Relaxed structures from a DFT study of the reaction AsH3(g) → AsH2* + H* (dissociative adsorption) at two neighbouring rebonded atoms at a step's foot (bare Si and bare Si) on otherwise H-covered Si(001)-2×1 with rebonded SB steps

They can include metastable forms and reference structures, such as a clean host or a free molecule. Learned potentials proposed many of the starting structures, and made any amorphous part.

A slab (AsH93Si204), relaxed in r2SCAN+rVV10 with the first 128 atoms held:
298
Lattice="15.3748 0 0 0 30.7495 0 0 0 25" pbc="T T F"
H 1.922 0.789 6
H 5.766 0.789 6
H 9.609 0.789 6
H 13.453 0.789 6
H 1.922 3.055 6
H 5.766 3.055 6
H 9.609 3.055 6
H 13.453 3.055 6
H 1.922 4.633 6
H 5.766 4.633 6
H 9.609 4.633 6
H 13.453 4.633 6
H 1.922 6.899 6
H 5.766 6.899 6
H 9.609 6.899 6
H 13.453 6.899 6
H 1.922 8.476 6
H 5.766 8.476 6
H 9.609 8.476 6
H 13.453 8.476 6
H 1.922 10.742 6
H 5.766 10.742 6
H 9.609 10.742 6
H 13.453 10.742 6
H 1.922 12.32 6
H 5.766 12.32 6
H 9.609 12.32 6
H 13.453 12.32 6
H 1.922 14.586 6
H 5.766 14.586 6
H 9.609 14.586 6
H 13.453 14.586 6
H 1.922 16.164 6
H 5.766 16.164 6
H 9.609 16.164 6
H 13.453 16.164 6
H 1.922 18.43 6
H 5.766 18.43 6
H 9.609 18.43 6
H 13.453 18.43 6
H 1.922 20.007 6
H 5.766 20.007 6
H 9.609 20.007 6
H 13.453 20.007 6
H 1.922 22.273 6
H 5.766 22.273 6
H 9.609 22.273 6
H 13.453 22.273 6
H 1.922 23.851 6
H 5.766 23.851 6
H 9.609 23.851 6
H 13.453 23.851 6
H 1.922 26.117 6
H 5.766 26.117 6
H 9.609 26.117 6
H 13.453 26.117 6
H 1.922 27.695 6
H 5.766 27.695 6
H 9.609 27.695 6
H 13.453 27.695 6
H 1.922 29.961 6
H 5.766 29.961 6
H 9.609 29.961 6
H 13.453 29.961 6
Si 1.922 1.922 6.968
Si 5.766 1.922 6.968
Si 9.609 1.922 6.968
Si 13.453 1.922 6.968
Si 1.922 5.766 6.968
Si 5.766 5.766 6.968
Si 9.609 5.766 6.968
Si 13.453 5.766 6.968
Si 1.922 9.609 6.968
Si 5.766 9.609 6.968
Si 9.609 9.609 6.968
Si 13.453 9.609 6.968
Si 1.922 13.453 6.968
Si 5.766 13.453 6.968
Si 9.609 13.453 6.968
Si 13.453 13.453 6.968
Si 1.922 17.297 6.968
Si 5.766 17.297 6.968
Si 9.609 17.297 6.968
Si 13.453 17.297 6.968
Si 1.922 21.14 6.968
Si 5.766 21.14 6.968
Si 9.609 21.14 6.968
Si 13.453 21.14 6.968
Si 1.922 24.984 6.968
Si 5.766 24.984 6.968
Si 9.609 24.984 6.968
Si 13.453 24.984 6.968
Si 1.922 28.828 6.968
Si 5.766 28.828 6.968
Si 9.609 28.828 6.968
Si 13.453 28.828 6.968
Si 0 1.922 8.327
Si 3.844 1.922 8.327
Si 7.687 1.922 8.327
Si 11.531 1.922 8.327
Si 0 5.766 8.327
Si 3.844 5.766 8.327
Si 7.687 5.766 8.327
Si 11.531 5.766 8.327
Si 0 9.609 8.327
Si 3.844 9.609 8.327
Si 7.687 9.609 8.327
Si 11.531 9.609 8.327
Si 0 13.453 8.327
Si 3.844 13.453 8.327
Si 7.687 13.453 8.327
Si 11.531 13.453 8.327
Si 0 17.297 8.327
Si 3.844 17.297 8.327
Si 7.687 17.297 8.327
Si 11.531 17.297 8.327
Si 0 21.14 8.327
Si 3.844 21.14 8.327
Si 7.687 21.14 8.327
Si 11.531 21.14 8.327
Si 0 24.984 8.327
Si 3.844 24.984 8.327
Si 7.687 24.984 8.327
Si 11.531 24.984 8.327
Si 0 28.828 8.327
Si 3.844 28.828 8.327
Si 7.687 28.828 8.327
Si 11.531 28.828 8.327
Si 0.002 3.844 9.63
Si 3.845 3.844 9.629
Si 7.686 3.844 9.629
Si 11.529 3.844 9.63
Si 3.877 11.526 9.621
Si 7.653 11.529 9.613
Si 11.541 11.528 9.613
Si 15.365 11.525 9.616
Si 3.863 26.911 9.615
Si 7.668 26.911 9.615
Si 11.551 26.911 9.616
Si 15.355 26.91 9.616
Si 3.874 15.379 9.67
Si 7.659 15.38 9.669
Si 11.552 15.379 9.669
Si 15.354 15.38 9.669
Si 3.877 19.218 9.71
Si 7.654 19.218 9.71
Si 11.563 19.218 9.711
Si 15.342 19.218 9.711
Si 3.869 23.056 9.668
Si 7.662 23.056 9.668
Si 11.556 23.056 9.669
Si 15.35 23.056 9.669
Si 0.008 7.716 9.79
Si 3.857 7.721 9.8
Si 7.675 7.716 9.794
Si 11.522 7.719 9.792
Si 3.846 30.719 9.794
Si 7.685 30.719 9.794
Si 11.533 30.719 9.795
Si 15.373 30.719 9.795
Si 1.924 3.843 10.944
Si 5.766 3.848 10.946
Si 9.608 3.846 10.944
Si 13.453 3.84 10.942
Si 1.931 11.494 10.87
Si 9.596 11.499 10.858
Si 13.451 11.587 10.947
Si 1.922 26.939 10.869
Si 9.609 26.94 10.869
Si 5.771 11.559 10.982
Si 1.926 15.377 10.953
Si 9.606 15.377 10.954
Si 1.923 19.216 11.006
Si 9.608 19.217 11.006
Si 1.922 23.055 10.953
Si 9.609 23.055 10.953
Si 5.765 26.857 10.958
Si 13.453 26.857 10.958
Si 5.768 15.411 11.081
Si 13.453 15.431 11.068
Si 5.765 23.008 11.072
Si 13.453 23.008 11.073
Si 1.928 7.759 11.233
Si 9.599 7.771 11.229
Si 13.453 7.758 11.222
Si 5.765 19.215 11.173
Si 13.452 19.217 11.174
Si 1.922 30.679 11.235
Si 5.766 30.66 11.245
Si 9.609 30.68 11.235
Si 13.452 30.658 11.246
Si 5.77 7.808 11.266
Si 1.937 13.39 12.163
Si 9.571 13.388 12.161
Si 1.922 25.042 12.161
Si 9.609 25.043 12.161
Si 13.467 13.472 12.335
Si 1.925 17.266 12.303
Si 9.603 17.267 12.302
Si 1.922 21.166 12.303
Si 9.608 21.167 12.303
Si 5.765 24.966 12.337
Si 13.453 24.966 12.338
Si 1.924 2.01 12.429
Si 5.765 2.005 12.425
Si 9.607 2.012 12.428
Si 13.453 2.003 12.429
Si 1.926 5.679 12.427
Si 5.766 5.696 12.42
Si 9.6 5.688 12.422
Si 13.456 5.68 12.424
Si 5.79 13.454 12.352
Si 1.944 9.847 12.528
Si 9.44 9.859 12.511
Si 13.488 9.855 12.533
Si 1.922 28.587 12.525
Si 9.609 28.588 12.526
Si 5.863 9.894 12.613
Si 5.767 17.267 12.551
Si 13.454 17.271 12.558
Si 5.765 21.162 12.554
Si 13.453 21.163 12.556
Si 5.765 28.557 12.559
Si 13.453 28.556 12.56
Si 11.454 10.681 13.481
Si 11.461 13.188 13.536
Si 0 2.637 13.642
Si 3.847 2.641 13.642
Si 7.684 2.64 13.642
Si 11.531 2.642 13.641
Si 0.003 5.048 13.639
Si 3.851 5.052 13.639
Si 7.681 5.051 13.639
Si 11.527 5.054 13.63
Si 7.753 13.049 13.605
Si 0.073 13.139 13.567
Si 3.797 13.119 13.568
Si 0.063 25.302 13.567
Si 3.781 25.302 13.567
Si 7.749 25.303 13.567
Si 11.468 25.302 13.567
Si 0.039 10.642 13.732
Si 3.858 10.614 13.735
Si 0.024 27.801 13.736
Si 3.82 27.801 13.736
Si 7.711 27.801 13.736
Si 11.507 27.801 13.736
Si 0.118 17.18 13.803
Si 3.732 17.177 13.802
Si 7.799 17.172 13.805
Si 11.412 17.186 13.8
Si 0.116 21.255 13.803
Si 3.729 21.254 13.803
Si 7.802 21.254 13.803
Si 11.415 21.256 13.803
Si 7.717 10.499 14.09
Si 8.368 15.04 14.877
Si 0.722 15.07 14.902
Si 3.143 15.058 14.895
Si 10.787 15.085 14.906
Si 0.712 23.368 14.9
Si 3.133 23.368 14.899
Si 8.398 23.368 14.899
Si 10.818 23.369 14.9
H -0.001 2.115 15.041
H 3.845 2.114 15.039
H 7.687 2.113 15.04
H 11.531 2.127 15.043
H 3.845 5.576 15.038
H 7.687 5.575 15.039
H 11.532 5.586 15.03
H 15.37 5.578 15.037
Si 0.717 19.218 14.98
Si 3.132 19.215 14.978
Si 8.397 19.214 14.977
Si 10.811 19.22 14.981
H 0.022 10.141 15.142
H 0.04 28.292 15.146
H 3.804 28.293 15.146
H 7.727 28.293 15.146
H 11.491 28.293 15.146
H 3.797 10.14 15.151
As 11.323 9.786 15.727
H 11.112 8.304 15.827
H 0.232 15.065 16.314
H 3.618 15.069 16.312
H 7.913 15.072 16.303
H 11.294 15.057 16.311
H 0.228 23.369 16.313
H 3.616 23.368 16.313
H 7.914 23.369 16.313
H 11.302 23.369 16.313
H 0.223 19.217 16.39
H 3.623 19.218 16.389
H 7.907 19.219 16.389
H 11.307 19.217 16.39
H 12.514 9.96 16.624
H 10.214 10.294 16.59

A slab (AsH93Si204), relaxed in r2SCAN+rVV10 with the first 128 atoms held:
298
Lattice="15.3748 0 0 0 30.7495 0 0 0 25" pbc="T T F"
H 1.922 0.789 6
H 5.766 0.789 6
H 9.609 0.789 6
H 13.453 0.789 6
H 1.922 3.055 6
H 5.766 3.055 6
H 9.609 3.055 6
H 13.453 3.055 6
H 1.922 4.633 6
H 5.766 4.633 6
H 9.609 4.633 6
H 13.453 4.633 6
H 1.922 6.899 6
H 5.766 6.899 6
H 9.609 6.899 6
H 13.453 6.899 6
H 1.922 8.476 6
H 5.766 8.476 6
H 9.609 8.476 6
H 13.453 8.476 6
H 1.922 10.742 6
H 5.766 10.742 6
H 9.609 10.742 6
H 13.453 10.742 6
H 1.922 12.32 6
H 5.766 12.32 6
H 9.609 12.32 6
H 13.453 12.32 6
H 1.922 14.586 6
H 5.766 14.586 6
H 9.609 14.586 6
H 13.453 14.586 6
H 1.922 16.164 6
H 5.766 16.164 6
H 9.609 16.164 6
H 13.453 16.164 6
H 1.922 18.43 6
H 5.766 18.43 6
H 9.609 18.43 6
H 13.453 18.43 6
H 1.922 20.007 6
H 5.766 20.007 6
H 9.609 20.007 6
H 13.453 20.007 6
H 1.922 22.273 6
H 5.766 22.273 6
H 9.609 22.273 6
H 13.453 22.273 6
H 1.922 23.851 6
H 5.766 23.851 6
H 9.609 23.851 6
H 13.453 23.851 6
H 1.922 26.117 6
H 5.766 26.117 6
H 9.609 26.117 6
H 13.453 26.117 6
H 1.922 27.695 6
H 5.766 27.695 6
H 9.609 27.695 6
H 13.453 27.695 6
H 1.922 29.961 6
H 5.766 29.961 6
H 9.609 29.961 6
H 13.453 29.961 6
Si 1.922 1.922 6.968
Si 5.766 1.922 6.968
Si 9.609 1.922 6.968
Si 13.453 1.922 6.968
Si 1.922 5.766 6.968
Si 5.766 5.766 6.968
Si 9.609 5.766 6.968
Si 13.453 5.766 6.968
Si 1.922 9.609 6.968
Si 5.766 9.609 6.968
Si 9.609 9.609 6.968
Si 13.453 9.609 6.968
Si 1.922 13.453 6.968
Si 5.766 13.453 6.968
Si 9.609 13.453 6.968
Si 13.453 13.453 6.968
Si 1.922 17.297 6.968
Si 5.766 17.297 6.968
Si 9.609 17.297 6.968
Si 13.453 17.297 6.968
Si 1.922 21.14 6.968
Si 5.766 21.14 6.968
Si 9.609 21.14 6.968
Si 13.453 21.14 6.968
Si 1.922 24.984 6.968
Si 5.766 24.984 6.968
Si 9.609 24.984 6.968
Si 13.453 24.984 6.968
Si 1.922 28.828 6.968
Si 5.766 28.828 6.968
Si 9.609 28.828 6.968
Si 13.453 28.828 6.968
Si 0 1.922 8.327
Si 3.844 1.922 8.327
Si 7.687 1.922 8.327
Si 11.531 1.922 8.327
Si 0 5.766 8.327
Si 3.844 5.766 8.327
Si 7.687 5.766 8.327
Si 11.531 5.766 8.327
Si 0 9.609 8.327
Si 3.844 9.609 8.327
Si 7.687 9.609 8.327
Si 11.531 9.609 8.327
Si 0 13.453 8.327
Si 3.844 13.453 8.327
Si 7.687 13.453 8.327
Si 11.531 13.453 8.327
Si 0 17.297 8.327
Si 3.844 17.297 8.327
Si 7.687 17.297 8.327
Si 11.531 17.297 8.327
Si 0 21.14 8.327
Si 3.844 21.14 8.327
Si 7.687 21.14 8.327
Si 11.531 21.14 8.327
Si 0 24.984 8.327
Si 3.844 24.984 8.327
Si 7.687 24.984 8.327
Si 11.531 24.984 8.327
Si 0 28.828 8.327
Si 3.844 28.828 8.327
Si 7.687 28.828 8.327
Si 11.531 28.828 8.327
Si 0.002 3.844 9.63
Si 3.845 3.844 9.629
Si 7.686 3.844 9.629
Si 11.529 3.844 9.63
Si 3.877 11.526 9.622
Si 7.652 11.529 9.611
Si 11.541 11.528 9.613
Si 15.364 11.525 9.617
Si 3.863 26.91 9.615
Si 7.668 26.911 9.615
Si 11.55 26.911 9.616
Si 15.355 26.91 9.616
Si 3.874 15.379 9.67
Si 7.659 15.38 9.669
Si 11.552 15.379 9.669
Si 15.354 15.38 9.669
Si 3.877 19.218 9.71
Si 7.654 19.218 9.71
Si 11.563 19.218 9.711
Si 15.342 19.218 9.711
Si 3.869 23.056 9.668
Si 7.662 23.056 9.668
Si 11.556 23.056 9.669
Si 15.35 23.056 9.669
Si 0.008 7.716 9.79
Si 3.858 7.721 9.8
Si 7.676 7.716 9.794
Si 11.522 7.719 9.791
Si 3.846 30.719 9.794
Si 7.685 30.719 9.795
Si 11.533 30.719 9.795
Si 15.373 30.719 9.795
Si 1.923 3.844 10.944
Si 5.766 3.848 10.946
Si 9.608 3.847 10.945
Si 13.452 3.84 10.942
Si 1.931 11.494 10.869
Si 9.595 11.502 10.855
Si 13.45 11.585 10.949
Si 1.922 26.939 10.869
Si 9.609 26.94 10.869
Si 5.772 11.558 10.983
Si 1.926 15.377 10.953
Si 9.606 15.377 10.953
Si 1.923 19.216 11.006
Si 9.608 19.217 11.006
Si 1.922 23.055 10.953
Si 9.609 23.056 10.953
Si 5.765 26.857 10.958
Si 13.453 26.857 10.958
Si 5.768 15.411 11.082
Si 13.453 15.431 11.068
Si 5.765 23.008 11.073
Si 13.453 23.008 11.073
Si 1.928 7.759 11.233
Si 9.599 7.772 11.229
Si 13.453 7.758 11.223
Si 5.765 19.215 11.173
Si 13.453 19.217 11.174
Si 1.922 30.679 11.235
Si 5.766 30.66 11.245
Si 9.609 30.68 11.235
Si 13.452 30.659 11.246
Si 5.771 7.807 11.266
Si 1.937 13.389 12.163
Si 9.571 13.389 12.161
Si 1.922 25.042 12.161
Si 9.609 25.043 12.161
Si 13.468 13.472 12.335
Si 1.925 17.266 12.303
Si 9.603 17.267 12.302
Si 1.922 21.166 12.303
Si 9.608 21.167 12.303
Si 5.765 24.966 12.337
Si 13.453 24.966 12.338
Si 1.924 2.01 12.429
Si 5.766 2.005 12.425
Si 9.607 2.012 12.429
Si 13.452 2.004 12.429
Si 1.926 5.679 12.427
Si 5.767 5.695 12.42
Si 9.601 5.688 12.422
Si 13.456 5.68 12.424
Si 5.791 13.454 12.353
Si 1.944 9.847 12.528
Si 9.44 9.861 12.507
Si 13.488 9.853 12.537
Si 1.922 28.587 12.525
Si 9.609 28.588 12.526
Si 5.864 9.893 12.614
Si 5.767 17.267 12.551
Si 13.454 17.27 12.557
Si 5.765 21.162 12.554
Si 13.453 21.163 12.556
Si 5.765 28.557 12.559
Si 13.453 28.557 12.56
Si 11.453 10.68 13.481
Si 11.462 13.186 13.536
Si 0 2.638 13.642
Si 3.847 2.641 13.641
Si 7.684 2.641 13.641
Si 11.531 2.644 13.642
Si 0.003 5.049 13.639
Si 3.851 5.052 13.64
Si 7.681 5.052 13.641
Si 11.527 5.057 13.632
Si 7.754 13.048 13.607
Si 0.073 13.138 13.566
Si 3.797 13.119 13.568
Si 0.062 25.302 13.567
Si 3.781 25.302 13.567
Si 7.749 25.303 13.567
Si 11.468 25.302 13.567
Si 0.04 10.642 13.735
Si 3.859 10.613 13.735
Si 0.024 27.801 13.736
Si 3.82 27.801 13.736
Si 7.711 27.801 13.736
Si 11.507 27.801 13.736
Si 0.118 17.18 13.803
Si 3.732 17.176 13.802
Si 7.799 17.172 13.805
Si 11.412 17.186 13.799
Si 0.116 21.255 13.803
Si 3.729 21.254 13.803
Si 7.802 21.254 13.803
Si 11.415 21.256 13.803
Si 7.721 10.499 14.09
Si 8.368 15.04 14.878
Si 0.722 15.069 14.902
Si 3.143 15.058 14.896
Si 10.787 15.085 14.905
Si 0.712 23.368 14.9
Si 3.133 23.368 14.899
Si 8.398 23.368 14.899
Si 10.818 23.369 14.9
H -0.001 2.115 15.041
H 3.845 2.114 15.039
H 7.687 2.115 15.039
H 11.53 2.128 15.043
H 3.845 5.576 15.038
H 7.686 5.575 15.04
H 11.532 5.587 15.033
H 15.371 5.579 15.036
Si 0.717 19.217 14.98
Si 3.131 19.215 14.978
Si 8.397 19.213 14.977
Si 10.811 19.22 14.981
H 0.027 10.14 15.144
H 0.04 28.292 15.146
H 3.804 28.293 15.146
H 7.727 28.293 15.146
H 11.491 28.293 15.146
H 3.796 10.141 15.151
As 11.271 9.795 15.729
H 10.894 8.347 15.828
H 0.232 15.064 16.314
H 3.618 15.068 16.312
H 7.914 15.074 16.303
H 11.292 15.059 16.311
H 0.228 23.368 16.313
H 3.616 23.368 16.313
H 7.914 23.369 16.313
H 11.302 23.369 16.313
H 0.223 19.217 16.39
H 3.623 19.217 16.389
H 7.907 19.218 16.389
H 11.307 19.217 16.39
H 12.493 9.828 16.603
H 10.248 10.42 16.62

A slab (AsH93Si204), relaxed in r2SCAN+rVV10 with the first 128 atoms held:
298
Lattice="15.3748 0 0 0 30.7495 0 0 0 25" pbc="T T F"
H 1.922 0.789 6
H 5.766 0.789 6
H 9.609 0.789 6
H 13.453 0.789 6
H 1.922 3.055 6
H 5.766 3.055 6
H 9.609 3.055 6
H 13.453 3.055 6
H 1.922 4.633 6
H 5.766 4.633 6
H 9.609 4.633 6
H 13.453 4.633 6
H 1.922 6.899 6
H 5.766 6.899 6
H 9.609 6.899 6
H 13.453 6.899 6
H 1.922 8.476 6
H 5.766 8.476 6
H 9.609 8.476 6
H 13.453 8.476 6
H 1.922 10.742 6
H 5.766 10.742 6
H 9.609 10.742 6
H 13.453 10.742 6
H 1.922 12.32 6
H 5.766 12.32 6
H 9.609 12.32 6
H 13.453 12.32 6
H 1.922 14.586 6
H 5.766 14.586 6
H 9.609 14.586 6
H 13.453 14.586 6
H 1.922 16.164 6
H 5.766 16.164 6
H 9.609 16.164 6
H 13.453 16.164 6
H 1.922 18.43 6
H 5.766 18.43 6
H 9.609 18.43 6
H 13.453 18.43 6
H 1.922 20.007 6
H 5.766 20.007 6
H 9.609 20.007 6
H 13.453 20.007 6
H 1.922 22.273 6
H 5.766 22.273 6
H 9.609 22.273 6
H 13.453 22.273 6
H 1.922 23.851 6
H 5.766 23.851 6
H 9.609 23.851 6
H 13.453 23.851 6
H 1.922 26.117 6
H 5.766 26.117 6
H 9.609 26.117 6
H 13.453 26.117 6
H 1.922 27.695 6
H 5.766 27.695 6
H 9.609 27.695 6
H 13.453 27.695 6
H 1.922 29.961 6
H 5.766 29.961 6
H 9.609 29.961 6
H 13.453 29.961 6
Si 1.922 1.922 6.968
Si 5.766 1.922 6.968
Si 9.609 1.922 6.968
Si 13.453 1.922 6.968
Si 1.922 5.766 6.968
Si 5.766 5.766 6.968
Si 9.609 5.766 6.968
Si 13.453 5.766 6.968
Si 1.922 9.609 6.968
Si 5.766 9.609 6.968
Si 9.609 9.609 6.968
Si 13.453 9.609 6.968
Si 1.922 13.453 6.968
Si 5.766 13.453 6.968
Si 9.609 13.453 6.968
Si 13.453 13.453 6.968
Si 1.922 17.297 6.968
Si 5.766 17.297 6.968
Si 9.609 17.297 6.968
Si 13.453 17.297 6.968
Si 1.922 21.14 6.968
Si 5.766 21.14 6.968
Si 9.609 21.14 6.968
Si 13.453 21.14 6.968
Si 1.922 24.984 6.968
Si 5.766 24.984 6.968
Si 9.609 24.984 6.968
Si 13.453 24.984 6.968
Si 1.922 28.828 6.968
Si 5.766 28.828 6.968
Si 9.609 28.828 6.968
Si 13.453 28.828 6.968
Si 0 1.922 8.327
Si 3.844 1.922 8.327
Si 7.687 1.922 8.327
Si 11.531 1.922 8.327
Si 0 5.766 8.327
Si 3.844 5.766 8.327
Si 7.687 5.766 8.327
Si 11.531 5.766 8.327
Si 0 9.609 8.327
Si 3.844 9.609 8.327
Si 7.687 9.609 8.327
Si 11.531 9.609 8.327
Si 0 13.453 8.327
Si 3.844 13.453 8.327
Si 7.687 13.453 8.327
Si 11.531 13.453 8.327
Si 0 17.297 8.327
Si 3.844 17.297 8.327
Si 7.687 17.297 8.327
Si 11.531 17.297 8.327
Si 0 21.14 8.327
Si 3.844 21.14 8.327
Si 7.687 21.14 8.327
Si 11.531 21.14 8.327
Si 0 24.984 8.327
Si 3.844 24.984 8.327
Si 7.687 24.984 8.327
Si 11.531 24.984 8.327
Si 0 28.828 8.327
Si 3.844 28.828 8.327
Si 7.687 28.828 8.327
Si 11.531 28.828 8.327
Si 0 3.844 9.63
Si 3.844 3.844 9.63
Si 7.688 3.843 9.63
Si 11.531 3.843 9.63
Si 3.863 11.527 9.614
Si 7.671 11.525 9.621
Si 11.547 11.525 9.621
Si 15.356 11.527 9.614
Si 3.863 26.911 9.616
Si 7.668 26.911 9.616
Si 11.551 26.911 9.616
Si 15.355 26.911 9.616
Si 3.868 15.381 9.668
Si 7.661 15.381 9.668
Si 11.557 15.381 9.668
Si 15.351 15.381 9.668
Si 3.877 19.218 9.711
Si 7.654 19.218 9.711
Si 11.564 19.218 9.711
Si 15.342 19.218 9.711
Si 3.868 23.056 9.669
Si 7.662 23.056 9.669
Si 11.556 23.056 9.669
Si 15.35 23.056 9.669
Si -0.001 7.717 9.793
Si 3.844 7.717 9.793
Si 7.685 7.718 9.794
Si 11.533 7.718 9.794
Si 3.846 30.719 9.795
Si 7.685 30.719 9.795
Si 11.533 30.719 9.795
Si 15.373 30.719 9.795
Si 1.922 3.843 10.944
Si 5.766 3.843 10.945
Si 9.609 3.842 10.944
Si 13.453 3.843 10.945
Si 1.922 11.497 10.867
Si 9.609 11.492 10.889
Si 1.922 26.94 10.869
Si 9.609 26.94 10.869
Si 5.767 11.578 10.958
Si 13.451 11.579 10.957
Si 1.922 15.38 10.953
Si 9.61 15.386 10.95
Si 1.922 19.218 11.006
Si 9.609 19.219 11.006
Si 1.922 23.056 10.953
Si 9.609 23.056 10.953
Si 5.766 26.857 10.958
Si 13.453 26.857 10.958
Si 5.764 15.429 11.072
Si 13.454 15.429 11.072
Si 5.765 23.009 11.073
Si 13.453 23.009 11.073
Si 1.922 7.757 11.234
Si 5.765 7.775 11.242
Si 9.609 7.753 11.233
Si 13.454 7.774 11.241
Si 5.765 19.219 11.174
Si 13.453 19.219 11.174
Si 1.922 30.679 11.234
Si 5.766 30.659 11.245
Si 9.609 30.679 11.234
Si 13.453 30.659 11.245
Si 1.922 13.392 12.161
Si 9.608 13.401 12.161
Si 1.922 25.043 12.161
Si 9.609 25.043 12.161
Si 5.76 13.47 12.336
Si 13.459 13.471 12.336
Si 1.922 17.269 12.304
Si 9.609 17.271 12.305
Si 1.922 21.168 12.304
Si 9.609 21.169 12.304
Si 5.766 24.966 12.338
Si 13.453 24.966 12.338
Si 1.922 2.009 12.429
Si 5.766 2.003 12.427
Si 9.609 2.009 12.429
Si 13.453 2.003 12.427
Si 1.922 5.677 12.428
Si 5.766 5.683 12.426
Si 9.609 5.675 12.429
Si 13.453 5.683 12.427
Si 1.922 9.848 12.523
Si 9.606 9.827 12.544
Si 1.922 28.588 12.526
Si 9.609 28.588 12.526
Si 5.762 9.871 12.554
Si 13.458 9.87 12.552
Si 5.765 17.272 12.556
Si 13.453 17.273 12.556
Si 5.765 21.165 12.556
Si 13.453 21.165 12.556
Si 5.765 28.557 12.56
Si 13.453 28.557 12.56
Si -0.001 2.638 13.642
Si 3.845 2.638 13.642
Si 7.686 2.638 13.642
Si 11.533 2.638 13.642
Si -0.001 5.049 13.642
Si 3.845 5.049 13.642
Si 7.686 5.049 13.643
Si 11.533 5.049 13.642
Si 0.064 13.131 13.568
Si 3.78 13.131 13.569
Si 7.747 13.148 13.561
Si 11.47 13.151 13.56
Si 0.062 25.303 13.567
Si 3.781 25.303 13.567
Si 7.75 25.303 13.567
Si 11.469 25.303 13.567
Si 0.025 10.632 13.734
Si 3.82 10.631 13.734
Si 7.703 10.646 13.703
Si 11.513 10.648 13.694
Si 0.024 27.802 13.737
Si 3.82 27.802 13.737
Si 7.711 27.802 13.737
Si 11.507 27.802 13.737
Si 0.116 17.18 13.804
Si 3.728 17.18 13.804
Si 7.802 17.183 13.804
Si 11.416 17.184 13.804
Si 0.116 21.256 13.804
Si 3.728 21.256 13.804
Si 7.803 21.258 13.804
Si 11.416 21.258 13.804
Si 0.712 15.066 14.901
Si 3.132 15.066 14.901
Si 8.398 15.072 14.904
Si 10.819 15.073 14.904
Si 0.712 23.369 14.901
Si 3.132 23.369 14.901
Si 8.399 23.37 14.901
Si 10.819 23.371 14.901
H 0 2.112 15.04
H 3.844 2.112 15.04
H 7.686 2.112 15.04
H 11.532 2.112 15.04
H -0.001 5.575 15.039
H 3.844 5.575 15.039
H 7.688 5.576 15.04
H 11.531 5.576 15.04
Si 0.715 19.218 14.981
Si 3.129 19.218 14.981
Si 8.402 19.221 14.981
Si 10.816 19.221 14.981
H 0.039 10.14 15.144
H 3.805 10.14 15.144
H 0.04 28.293 15.146
H 3.804 28.293 15.146
H 7.727 28.293 15.146
H 11.492 28.293 15.146
H 10.707 10.25 16.092
H 8.522 10.258 16.086
H 0.228 15.067 16.314
H 3.616 15.067 16.314
H 7.913 15.071 16.318
H 11.306 15.072 16.317
H 0.228 23.369 16.314
H 3.616 23.369 16.314
H 7.915 23.37 16.314
H 11.304 23.37 16.314
H 0.222 19.219 16.391
H 3.622 19.219 16.391
H 7.909 19.221 16.391
H 11.31 19.221 16.392
H 9.605 8.465 16.686
As 9.61 9.921 17.116
